Relaxed structures from a DFT study of interstitial H near the interface of Si3N4 on Si(001)

They can include metastable forms and reference structures, such as a clean host or a free molecule. Learned potentials proposed many of the starting structures, and made any amorphous part.

A periodic cell (H19N72Si163, charge +1), relaxed in r2SCAN:
254
Lattice="11.5491 0 0 0 11.5491 0 0.5542 0.4135 28.1478" pbc="T T T"
N 6.823 10.868 0.118
N 4.253 0.347 0.471
N 0.967 3.774 0.563
N 3.847 4.071 0.583
Si 9.83 0.563 0.685
H 11.308 5.317 0.831
Si 9.427 4.018 0.997
N 10.31 5.475 0.988
Si 9.727 8.603 0.953
Si 2.6 0.206 1.106
H 0.384 3.098 1.05
Si 5.454 3.912 1.283
Si 2.862 7.993 1.345
Si 5.734 0.041 1.358
Si 2.381 4.054 1.543
Si 5.254 8.012 1.502
Si 9.944 6.593 2.274
Si 9.846 2.194 2.436
Si 9.596 10.352 2.405
Si 5.922 5.963 2.47
Si 2.203 9.918 2.546
Si 5.957 2.041 2.624
Si 2.228 6.113 2.624
Si 2.276 2.032 2.665
Si 5.755 9.845 2.885
Si 7.983 6.089 3.653
Si 0.105 10.059 3.72
Si 0.227 2.227 3.843
Si 0.195 6.256 3.816
Si 7.943 2.153 3.87
Si 7.843 9.957 3.932
Si 4.11 5.985 4.008
Si 4.11 2.022 4.089
Si 3.882 9.893 4.196
Si 0.19 4.226 5.122
Si 7.953 4.165 5.113
Si 0.166 0.317 5.239
Si 7.92 7.946 5.164
Si 0.169 8.13 5.189
Si 7.861 0.289 5.325
Si 4.07 4.045 5.308
Si 4.026 7.895 5.375
Si 4.008 0.224 5.531
Si 9.839 4.147 6.53
Si 9.81 0.259 6.645
Si 2.079 4.125 6.566
Si 6.041 4.109 6.568
Si 6.017 7.943 6.601
Si 2.055 7.973 6.624
Si 9.814 7.978 6.571
Si 2.018 0.274 6.723
Si 5.992 0.244 6.754
Si 9.818 2.237 7.938
Si 9.823 6.042 7.937
Si 2.049 2.239 7.993
Si 5.993 2.228 8.002
Si 2.063 6.029 7.95
Si 5.988 6.016 7.952
Si 2.08 9.849 8.019
Si 6 9.816 8.024
Si 9.8 9.853 7.996
Si 4.016 2.216 9.306
Si 7.919 2.216 9.341
Si 4.02 6.023 9.279
Si 7.897 6.015 9.318
Si 11.722 6.002 9.335
Si 4.034 9.816 9.336
Si 11.698 2.216 9.36
Si 7.895 9.812 9.392
Si 11.72 9.802 9.378
Si 4.027 0.237 10.604
Si 11.719 0.234 10.638
Si 7.897 0.252 10.637
Si 4.002 4.131 10.682
Si 7.886 4.131 10.727
Si 11.721 4.125 10.745
Si 4.015 7.886 10.719
Si 7.875 7.869 10.76
Si 11.729 7.866 10.761
Si 5.949 0.263 11.942
Si 2.109 0.237 11.963
Si 5.914 4.125 12.048
Si 9.806 11.712 11.985
Si 2.113 4.119 12.101
Si 9.804 4.113 12.098
Si 9.8 7.813 12.12
Si 2.117 7.857 12.135
Si 5.918 7.857 12.114
Si 9.81 2.096 13.274
Si 5.877 2.163 13.323
Si 2.068 9.88 13.335
Si 5.973 9.896 13.286
Si 2.143 2.133 13.354
Si 9.796 9.784 13.361
Si 5.878 5.938 13.571
Si 9.802 5.945 13.606
Si 2.136 5.955 13.615
Si 7.854 2.035 14.528
Si 11.726 2.029 14.6
Si 4.039 10.024 14.577
Si 7.861 9.741 14.679
Si 11.703 9.783 14.722
Si 4.017 2.203 14.795
Si 7.809 5.856 14.926
Si 11.757 5.929 14.999
Si 4.021 5.932 15.123
Si 7.848 11.721 15.91
Si 4.111 8.219 15.98
Si 11.633 11.723 16.028
Si 3.998 0.278 16.122
Si 7.868 3.75 16.077
Si 11.71 3.788 16.104
Si 7.759 7.868 16.155
Si 11.827 7.976 16.254
Si 3.986 3.806 16.574
H 9.591 9.77 17.176
Si 9.669 0.656 17.296
Si 9.789 3.134 17.282
Si 9.727 8.279 17.324
Si 2.346 8.653 17.404
Si 6.019 11.689 17.359
Si 1.984 11.762 17.407
Si 5.893 8.522 17.476
Si 6.164 3.217 17.622
Si 1.802 3.286 17.727
N 6.066 10.131 18.175
N 2.097 10.216 18.266
N 6.276 1.542 18.412
N 1.623 1.618 18.481
N 2.757 7.414 18.566
H 6.383 6.688 18.849
N 5.638 7.374 18.76
N 9.799 3.969 18.875
N 6.64 4.323 18.936
N 1.327 4.495 18.936
H 11.569 7.158 18.914
H 6.798 10.1 18.895
N 4.006 5.072 19.436
Si 4.167 6.806 19.421
Si 9.915 11.101 19.413
N 11.12 9.834 19.451
Si 1.341 7.302 19.556
Si 9.819 8.651 19.641
Si 8.214 4.041 19.658
Si 11.326 4.213 19.752
Si 1.231 10.099 19.795
Si 0.776 1.334 20.041
N 10.666 0.827 20.22
Si 6.396 1.648 20.165
Si 5.357 4.266 20.172
N 8.751 10.014 20.159
Si 2.459 4.852 20.261
H 10.043 1.607 20.406
N 7.794 2.582 20.584
N 5.07 2.658 20.639
N 1.619 8.694 20.59
N 0.513 2.891 20.662
N 1.727 6.284 20.82
H 4.005 10.17 20.809
N 1.575 11.492 20.788
N 9.29 7.687 21.017
H 6.118 8.596 21.016
N 8.374 5.005 21.091
N 4.145 7.114 21.206
N 10.943 5.031 21.261
N 5.955 0.499 21.432
H 6.505 5.718 21.627
Si 2.563 7.656 21.55
Si 8.332 9.123 21.61
N 5.763 5.029 21.675
Si 9.59 6.075 21.714
N 6.605 9.146 21.724
N 3.064 4.322 21.817
N 3.981 10.306 21.822
Si 8.27 3.534 21.963
Si 11.236 3.467 22.032
Si 4.854 1.742 22.079
Si 4.27 5.638 22.228
Si 5.682 10.512 22.232
Si 2.654 11.388 22.175
N 3.148 1.5 22.34
N 9.772 2.728 22.31
H 11.595 8.639 22.529
H 10.992 11.366 22.639
Si 2.462 3.035 22.815
N 11.3 7.843 23.086
N 0.779 3.076 23.24
N 2.411 7.891 23.165
N 8.922 9.397 23.261
N 9.305 6.267 23.489
N 8.215 0.808 23.705
N 5.489 2.012 23.698
N 7.968 3.673 23.683
N 2.092 10.673 23.707
N 10.875 11.349 23.652
Si 9.088 2.281 23.792
Si 9.808 7.957 23.866
N 4.214 5.852 23.951
Si 1.083 7.303 24
N 6.008 10.78 23.96
Si 9.228 10.971 24.09
Si 6.601 0.832 24.323
N 3.099 3.429 24.332
N 1.286 5.666 24.291
Si 2.667 9.13 24.296
H 4.424 7.825 24.382
Si 8.407 5.119 24.544
Si 0.773 11.387 24.598
N 4.303 8.777 24.727
Si 11.877 2.616 24.814
Si 2.82 5.073 24.765
H 0.566 5.218 24.858
N 7.078 6.148 24.943
N 10.212 2.289 24.992
Si 4.52 2.724 24.961
Si 5.505 5.536 25.042
N 1.32 1.324 25.222
N 1.409 8.367 25.349
Si 5.607 9.705 25.255
N 10.113 8.344 25.576
N 5.239 4.029 25.81
N 8.876 10.837 25.813
N 6.676 1.044 26.08
N 4.011 1.521 26.074
N 8.992 4.458 26.122
N 11.89 10.682 26.059
N 11.786 3.68 26.189
N 7.036 8.797 26.213
Si 11.673 9.007 26.261
Si 8.839 9.21 26.322
Si 6.777 7.028 26.444
Si 10.082 3.125 26.489
N 2.8 5.029 26.505
Si 2.364 1.591 26.566
N 5.185 6.444 26.57
N 4.998 10.488 26.632
Si 8.154 0.526 26.882
Si 5.155 0.608 26.914
H 4.2 10.018 27.043
Si 1.717 3.781 27.069
Si 4.421 4.986 27.098
H 6.599 3.304 27.369
N 9.347 1.672 27.498
Si 8.297 4.902 27.642
N 7.855 6.543 27.649
Si 12.073 11.1 27.717
N 2.101 11.924 27.851
H 10.647 3.608 28.04
N 6.915 4.016 28.013
H 8.525 7.224 27.989
N 8.86 9.042 28.035
N 11.63 9.332 28.022
H 2.983 8.403 28.067
Si 7.176 9.54 28.144

A periodic cell (H19N72Si163, charge +1), relaxed in r2SCAN:
254
Lattice="11.5491 0 0 0 11.5491 0 0.5542 0.4135 28.1478" pbc="T T T"
N 6.878 3.537 0.037
Si 6.57 8.944 0.025
N 11.415 5.055 0.071
N 6.562 10.633 0.114
H 0.195 5.984 0.306
N 4.044 3.936 0.459
N 4.159 0.219 0.567
Si 9.692 0.202 0.693
Si 9.929 4.65 0.946
Si 9.736 8.464 0.953
Si 2.487 3.462 1.136
Si 5.644 3.81 1.211
Si 2.555 11.514 1.237
H 10.439 1.529 1.306
Si 2.827 7.725 1.318
Si 5.647 11.406 1.403
Si 5.222 7.834 1.536
Si 2.14 5.668 2.344
Si 9.971 2.629 2.411
Si 9.783 6.428 2.399
Si 5.891 5.814 2.506
Si 9.643 10.179 2.516
Si 5.98 1.918 2.561
Si 2.182 9.636 2.575
Si 2.278 1.812 2.699
Si 5.717 9.676 2.923
Si 0.208 6.079 3.71
Si 7.992 2.157 3.757
Si 7.875 6.06 3.773
Si 0.132 9.903 3.777
Si 0.257 2.189 3.858
Si 3.977 5.778 3.891
Si 7.814 9.85 3.961
Si 4.15 1.933 4.062
Si 3.85 9.737 4.226
Si 7.942 4.099 5.132
Si 0.173 0.234 5.218
Si 7.903 0.26 5.249
Si 0.207 4.157 5.154
Si 0.178 7.944 5.155
Si 4.058 3.935 5.304
Si 3.958 7.704 5.324
Si 7.861 7.89 5.252
Si 4.012 0.124 5.498
Si 9.838 4.07 6.535
Si 9.818 0.186 6.621
Si 2.091 4.049 6.591
Si 6.026 4.037 6.571
Si 5.936 7.844 6.607
Si 2.034 7.858 6.623
Si 9.818 7.869 6.562
Si 2.027 0.211 6.703
Si 6.014 0.19 6.697
Si 9.82 2.16 7.93
Si 2.049 2.162 7.999
Si 5.987 2.152 7.989
Si 2.068 5.949 7.978
Si 5.978 5.939 7.967
Si 9.82 5.961 7.95
Si 2.077 9.775 7.987
Si 5.979 9.758 7.984
Si 9.814 9.772 7.965
Si 4.018 2.161 9.304
Si 7.917 2.156 9.327
Si 11.72 5.938 9.348
Si 4.021 5.966 9.298
Si 7.894 5.955 9.323
Si 7.891 9.743 9.35
Si 4.028 9.78 9.316
Si 11.696 2.157 9.36
Si 11.725 9.749 9.362
Si 4.026 0.19 10.602
Si 7.899 0.188 10.609
Si 11.723 0.18 10.633
Si 4.007 4.076 10.688
Si 7.888 4.072 10.723
Si 7.879 7.824 10.749
Si 4.025 7.853 10.709
Si 11.723 4.066 10.751
Si 11.735 7.822 10.756
Si 5.958 0.226 11.928
Si 2.112 0.207 11.962
Si 5.922 4.088 12.049
Si 9.806 11.673 11.971
Si 2.119 4.083 12.103
Si 9.804 4.074 12.098
Si 2.127 7.833 12.128
Si 5.926 7.832 12.11
Si 9.804 7.785 12.114
Si 5.89 2.129 13.316
Si 9.813 2.06 13.269
Si 2.081 9.858 13.333
Si 5.984 9.874 13.282
Si 2.153 2.104 13.356
Si 9.803 9.76 13.358
Si 2.149 5.933 13.607
Si 5.888 5.914 13.565
Si 9.81 5.919 13.599
Si 7.861 2.018 14.53
Si 11.735 2.021 14.594
Si 4.053 10.022 14.574
Si 7.871 9.738 14.679
Si 11.715 9.778 14.716
Si 4.033 2.191 14.792
Si 7.818 5.845 14.922
Si 11.77 5.924 14.99
Si 4.034 5.925 15.119
Si 7.858 11.717 15.924
Si 4.13 8.219 15.973
Si 11.649 11.723 16.021
Si 4.021 0.278 16.127
Si 7.878 3.74 16.075
Si 11.728 3.789 16.095
Si 7.778 7.865 16.146
Si 11.848 7.977 16.246
Si 4.006 3.803 16.572
H 9.618 9.786 17.133
Si 9.691 0.676 17.284
Si 9.808 3.15 17.278
Si 9.748 8.297 17.304
Si 2.367 8.675 17.395
Si 6.037 11.695 17.387
Si 2 11.783 17.398
Si 5.916 8.527 17.465
Si 6.183 3.213 17.637
Si 1.82 3.303 17.728
N 6.082 10.128 18.183
N 2.118 10.241 18.257
N 6.292 1.545 18.45
N 1.637 1.635 18.48
N 2.78 7.426 18.545
N 5.668 7.367 18.735
H 6.393 6.656 18.792
N 9.821 3.992 18.869
N 6.665 4.33 18.939
N 1.351 4.519 18.936
H 11.59 7.169 18.9
H 6.817 10.092 18.901
N 4.033 5.091 19.433
Si 4.192 6.824 19.399
N 11.137 9.884 19.441
Si 9.934 11.151 19.4
Si 1.363 7.322 19.535
Si 9.83 8.707 19.609
Si 8.242 4.06 19.662
Si 11.347 4.242 19.753
Si 1.251 10.141 19.786
Si 0.792 1.361 20.045
N 8.754 10.071 20.119
N 10.678 0.864 20.229
Si 6.432 1.679 20.208
Si 5.387 4.294 20.181
Si 2.485 4.884 20.258
H 10.057 1.649 20.393
N 1.64 8.724 20.546
N 7.84 2.611 20.607
N 5.12 2.698 20.692
N 0.52 2.919 20.655
N 1.761 6.323 20.814
N 1.6 11.527 20.803
H 4.016 10.234 20.861
N 9.308 7.753 20.983
H 6.134 8.644 21.045
N 8.406 5.041 21.079
N 4.175 7.164 21.177
N 10.967 5.06 21.266
N 6.007 0.555 21.499
Si 2.597 7.717 21.516
H 6.529 5.789 21.597
Si 8.357 9.206 21.59
N 5.798 5.091 21.664
Si 9.609 6.14 21.671
N 6.632 9.206 21.735
N 3.103 4.364 21.81
N 4.002 10.383 21.872
Si 11.261 3.479 22.038
Si 8.31 3.582 21.985
Si 4.897 1.788 22.143
Si 4.299 5.694 22.203
Si 2.667 11.462 22.214
Si 5.713 10.564 22.277
N 3.184 1.563 22.358
N 9.796 2.772 22.379
H 11.608 8.738 22.453
Si 2.514 3.094 22.827
H 11.036 11.569 22.789
N 11.322 7.962 23.039
N 2.429 8.06 23.105
N 0.829 3.026 23.216
N 8.975 9.529 23.226
N 9.301 6.406 23.41
N 8 3.799 23.702
N 8.232 0.933 23.848
N 5.451 2.028 23.808
Si 9.829 8.072 23.811
N 2.114 10.822 23.794
N 10.904 11.517 23.799
Si 9.113 2.405 23.894
N 4.228 5.934 23.91
Si 1.119 7.407 23.91
N 6.061 10.817 23.993
N 1.365 5.765 24.075
H 4.454 7.911 24.234
Si 9.24 11.071 24.16
Si 2.682 9.228 24.303
Si 6.597 0.876 24.426
N 3.087 3.513 24.372
H 0.597 5.252 24.494
Si 8.399 5.318 24.464
Si 2.834 5.188 24.732
N 4.315 8.809 24.688
Si 11.987 2.726 24.835
Si 0.817 11.521 24.751
N 7.052 6.292 24.88
Si 5.505 5.628 25.008
N 10.277 2.492 25.075
Si 4.476 2.787 25.058
N 1.426 8.394 25.315
Si 5.565 9.766 25.272
N 1.293 1.465 25.533
N 10.107 8.377 25.544
N 5.25 4.128 25.788
N 8.827 10.83 25.845
N 11.946 4.065 25.907
N 9.12 4.876 26.006
N 11.922 10.668 26.116
N 6.588 1.006 26.179
Si 10.306 3.708 26.244
Si 11.679 8.989 26.232
N 3.931 1.723 26.309
N 6.998 8.835 26.277
Si 8.834 9.215 26.337
Si 6.774 7.071 26.431
N 2.821 5.326 26.477
N 4.765 10.57 26.518
N 5.201 6.512 26.563
Si 2.312 1.71 26.928
Si 5.044 0.627 26.99
H 4.052 10.026 26.985
Si 8.002 11.921 27.009
Si 1.425 4.569 27.146
Si 4.45 5.056 27.059
H 10.239 3.256 27.637
Si 8.585 5.09 27.661
N 7.795 6.587 27.683
Si 12.062 10.998 27.779
N 9.061 1.283 27.902
N 2.057 3.174 27.937
H 2.995 8.325 28.037
N 11.635 9.206 28.011
N 2.04 11.874 27.994
H 7.744 2.98 28.112
H 8.392 7.313 28.068
N 8.863 9.007 28.055

A periodic cell (H19N72Si163, charge -1), relaxed in r2SCAN:
254
Lattice="11.5491 0 0 0 11.5491 0 0.5542 0.4135 28.1478" pbc="T T T"
N 6.891 3.567 0.016
N 11.414 5.064 0.1
Si 6.574 8.981 0.056
N 6.572 10.671 0.116
H 0.119 6.034 0.249
Si 9.915 0.819 0.365
N 4.064 3.955 0.47
N 4.153 0.201 0.576
Si 9.926 4.633 1.008
Si 9.717 8.558 1.011
Si 2.51 3.47 1.153
Si 5.675 3.819 1.205
Si 2.54 11.51 1.242
Si 2.827 7.732 1.345
Si 5.655 11.424 1.413
Si 5.225 7.851 1.554
Si 9.942 2.374 2.19
Si 2.136 5.666 2.353
Si 9.782 6.462 2.394
Si 5.906 5.82 2.513
Si 9.664 10.322 2.526
Si 5.997 1.925 2.567
Si 2.154 9.633 2.599
Si 2.269 1.804 2.702
Si 5.758 9.686 2.942
Si 8.045 2.108 3.714
Si 0.19 6.051 3.714
Si 0.184 2.121 3.764
Si 7.893 6.04 3.784
Si 0.078 9.829 3.79
Si 3.982 5.769 3.891
Si 7.881 9.785 3.96
Si 4.15 1.923 4.051
Si 3.861 9.728 4.212
Si 7.938 4.042 5.099
Si 0.181 4.081 5.096
Si 0.17 0.194 5.181
Si 7.896 0.221 5.217
Si 0.193 7.901 5.174
Si 4.053 3.918 5.3
Si 3.959 7.695 5.324
Si 7.841 7.855 5.274
Si 4.013 0.111 5.493
Si 9.83 4.04 6.511
Si 9.813 0.162 6.592
Si 2.062 4.015 6.556
Si 6.03 4.011 6.555
Si 2.038 7.823 6.633
Si 5.927 7.81 6.624
Si 9.815 7.837 6.562
Si 2.014 0.188 6.683
Si 6.021 0.162 6.685
Si 9.813 2.132 7.912
Si 9.814 5.928 7.939
Si 2.043 2.138 7.982
Si 5.98 2.127 7.977
Si 2.063 5.907 7.968
Si 5.963 5.901 7.971
Si 5.968 9.737 7.982
Si 2.073 9.755 7.978
Si 9.808 9.754 7.95
Si 4.01 2.14 9.294
Si 7.911 2.136 9.315
Si 11.688 2.138 9.346
Si 4.009 5.926 9.3
Si 7.888 5.93 9.316
Si 11.713 5.915 9.339
Si 7.885 9.726 9.341
Si 4.019 9.759 9.314
Si 11.718 9.733 9.352
Si 4.016 0.172 10.598
Si 7.89 0.171 10.604
Si 11.715 0.164 10.626
Si 3.997 4.047 10.693
Si 11.716 4.046 10.745
Si 7.88 4.05 10.718
Si 4.012 7.827 10.701
Si 7.871 7.805 10.74
Si 11.725 7.804 10.746
Si 5.948 0.213 11.924
Si 2.102 0.194 11.959
Si 5.915 4.07 12.049
Si 9.797 11.661 11.967
Si 2.108 4.064 12.104
Si 9.796 4.059 12.094
Si 2.116 7.818 12.123
Si 5.916 7.817 12.101
Si 9.795 7.773 12.109
Si 9.804 2.047 13.27
Si 5.881 2.114 13.318
Si 2.071 9.845 13.331
Si 5.972 9.86 13.278
Si 2.142 2.089 13.359
Si 9.793 9.748 13.355
Si 2.137 5.92 13.605
Si 5.879 5.902 13.562
Si 9.8 5.908 13.595
Si 7.852 2.01 14.532
Si 11.724 2.014 14.598
Si 4.043 10.014 14.575
Si 7.858 9.73 14.678
Si 11.705 9.772 14.715
Si 4.023 2.184 14.795
Si 7.808 5.838 14.922
Si 11.759 5.918 14.99
Si 4.023 5.918 15.118
Si 7.847 11.711 15.927
Si 4.117 8.215 15.979
Si 11.638 11.718 16.025
Si 4.01 0.273 16.132
Si 7.865 3.734 16.078
Si 11.715 3.784 16.099
Si 7.766 7.859 16.149
Si 11.837 7.973 16.247
Si 3.993 3.798 16.575
H 9.61 9.787 17.122
Si 9.68 0.676 17.286
Si 9.794 3.15 17.284
Si 9.737 8.299 17.305
Si 2.354 8.677 17.401
Si 6.027 11.696 17.393
Si 1.987 11.785 17.405
Si 5.904 8.524 17.47
Si 6.17 3.213 17.644
Si 1.805 3.306 17.736
N 6.071 10.127 18.187
N 2.108 10.244 18.264
N 6.282 1.547 18.457
N 1.621 1.638 18.487
N 2.766 7.432 18.553
N 5.653 7.372 18.746
H 6.377 6.66 18.809
N 9.805 3.995 18.872
N 6.649 4.335 18.941
N 1.336 4.523 18.942
H 11.581 7.18 18.904
H 6.806 10.091 18.905
N 4.015 5.098 19.435
Si 4.175 6.831 19.413
N 11.127 9.895 19.439
Si 9.923 11.161 19.403
Si 1.35 7.331 19.546
Si 9.816 8.72 19.608
Si 8.226 4.068 19.67
Si 11.33 4.247 19.762
Si 1.24 10.149 19.796
Si 0.778 1.368 20.058
N 8.741 10.084 20.114
N 10.664 0.872 20.234
Si 6.416 1.687 20.219
Si 5.368 4.301 20.186
Si 2.47 4.89 20.268
H 10.044 1.651 20.429
N 7.822 2.625 20.615
N 1.627 8.731 20.553
N 5.101 2.704 20.693
N 0.502 2.927 20.665
N 1.744 6.33 20.821
N 1.588 11.534 20.808
H 4.009 10.275 20.853
N 9.295 7.768 20.974
H 6.133 8.668 21.026
N 8.392 5.055 21.078
N 4.155 7.171 21.185
N 10.949 5.073 21.266
N 5.988 0.564 21.502
Si 2.578 7.725 21.535
H 6.517 5.794 21.603
Si 8.351 9.224 21.597
N 5.78 5.102 21.662
Si 9.593 6.161 21.675
N 6.624 9.222 21.727
N 3.091 4.37 21.814
N 3.989 10.395 21.868
Si 8.296 3.599 21.996
Si 11.247 3.494 22.053
Si 4.878 1.799 22.154
Si 4.284 5.701 22.217
Si 2.654 11.469 22.231
Si 5.699 10.571 22.287
N 3.163 1.575 22.359
N 9.779 2.785 22.383
H 11.606 8.784 22.509
Si 2.499 3.107 22.846
H 11.023 11.596 22.798
N 11.311 7.979 23.05
N 2.412 8.07 23.12
N 0.815 3.052 23.227
N 8.971 9.554 23.22
N 9.28 6.44 23.398
N 7.988 3.829 23.704
N 5.432 2.039 23.809
Si 9.819 8.099 23.829
N 2.1 10.825 23.796
N 10.895 11.541 23.808
N 8.216 0.957 23.855
Si 9.097 2.43 23.911
N 4.215 5.947 23.916
Si 1.103 7.424 23.938
N 6.048 10.823 23.991
N 1.35 5.78 24.093
H 4.45 7.924 24.224
Si 9.231 11.096 24.178
Si 2.672 9.238 24.323
Si 6.576 0.883 24.434
N 3.084 3.533 24.378
H 0.596 5.272 24.549
Si 8.383 5.359 24.468
N 4.312 8.822 24.679
Si 2.823 5.205 24.753
Si 0.81 11.542 24.768
Si 11.98 2.745 24.857
N 7.029 6.327 24.868
Si 5.492 5.648 25.021
N 10.27 2.537 25.076
Si 4.462 2.796 25.079
N 1.412 8.418 25.332
Si 5.562 9.773 25.287
N 1.321 1.486 25.501
N 10.095 8.407 25.551
N 5.239 4.144 25.791
N 8.81 10.848 25.847
N 11.946 4.081 25.929
N 9.126 4.957 25.982
N 11.912 10.7 26.13
N 6.543 0.997 26.168
Si 10.285 3.765 26.24
N 3.913 1.732 26.321
N 6.983 8.86 26.278
Si 11.668 9.029 26.266
Si 6.765 7.098 26.438
Si 8.825 9.242 26.363
N 2.816 5.354 26.487
N 4.728 10.572 26.512
N 5.193 6.528 26.565
Si 7.988 0.425 27.004
Si 5.017 0.624 27
Si 2.287 1.723 26.955
H 4.034 10.017 26.996
Si 4.446 5.072 27.075
Si 1.421 4.59 27.179
H 10.104 3.451 27.643
H 11.477 2.022 27.687
Si 8.613 5.131 27.678
N 7.79 6.618 27.678
N 8.982 1.46 27.77
Si 11.983 11.054 27.818
N 2.106 3.211 27.941
N 11.603 9.244 28.028
N 2.028 11.883 28.003
H 7.792 3.01 28.082
H 8.381 7.351 28.064
H 2.997 8.323 28.061
N 8.851 9.032 28.073
